Relaxed structures: ZrNBr on HfS2

In the stack, the two sheets are strained by up to about 3% to share a cell.

The stack (Br14Hf7N14S14Zr14), relaxed in r2SCAN+rVV10:
63
Lattice="9.6206 0 0 -4.8103 8.3317 0 0 0 26.8338" pbc="T T F"
S 4.123 0.792 7.004
S 0.687 1.986 7.003
S 6.873 3.175 7.004
S 3.434 4.365 7.004
S 0 5.554 7.004
S -3.435 6.744 7.003
S 2.747 7.934 7.003
Hf 0 0.001 8.437
Hf 6.184 1.191 8.437
Hf 2.749 2.382 8.438
Hf -0.687 3.571 8.439
Hf 5.498 4.76 8.437
Hf 2.06 5.951 8.439
Hf -1.374 7.141 8.438
S 2.06 0.401 9.864
S 8.242 1.585 9.87
S 4.812 2.778 9.877
S 1.374 3.966 9.877
S -2.06 5.16 9.872
S 4.125 6.344 9.863
S 0.688 7.539 9.875
Br 5.808 0.965 13.268
Br -0.372 2.156 13.274
Br 3.06 3.344 13.269
Br 6.49 4.531 13.273
Br 0.309 5.724 13.266
Br 3.743 6.919 13.281
Br -2.437 8.1 13.281
Zr 7.869 0.567 15.252
Zr 1.684 1.757 15.253
Zr 5.121 2.947 15.25
Zr -1.064 4.138 15.251
Zr 2.371 5.327 15.253
Zr 5.807 6.518 15.253
Zr -0.378 7.707 15.252
N 0.31 0.17 15.692
N 3.746 1.36 15.691
N 7.182 2.551 15.691
N 0.997 3.741 15.691
N 4.433 4.93 15.691
N -1.751 6.12 15.691
N 1.683 7.312 15.691
N 7.87 0.567 17.419
N 1.684 1.757 17.419
N 5.12 2.947 17.418
N -1.064 4.137 17.419
N 2.372 5.328 17.418
N 5.807 6.518 17.418
N -0.377 7.708 17.419
Zr 0.312 0.17 17.86
Zr 3.746 1.36 17.858
Zr 7.182 2.55 17.859
Zr 0.997 3.741 17.858
Zr 4.433 4.93 17.858
Zr -1.752 6.121 17.858
Zr 1.685 7.312 17.859
Br 5.807 0.964 19.838
Br -0.377 2.154 19.838
Br 3.059 3.344 19.838
Br 6.494 4.534 19.837
Br 0.31 5.725 19.838
Br 3.746 6.914 19.838
Br -2.439 8.105 19.838
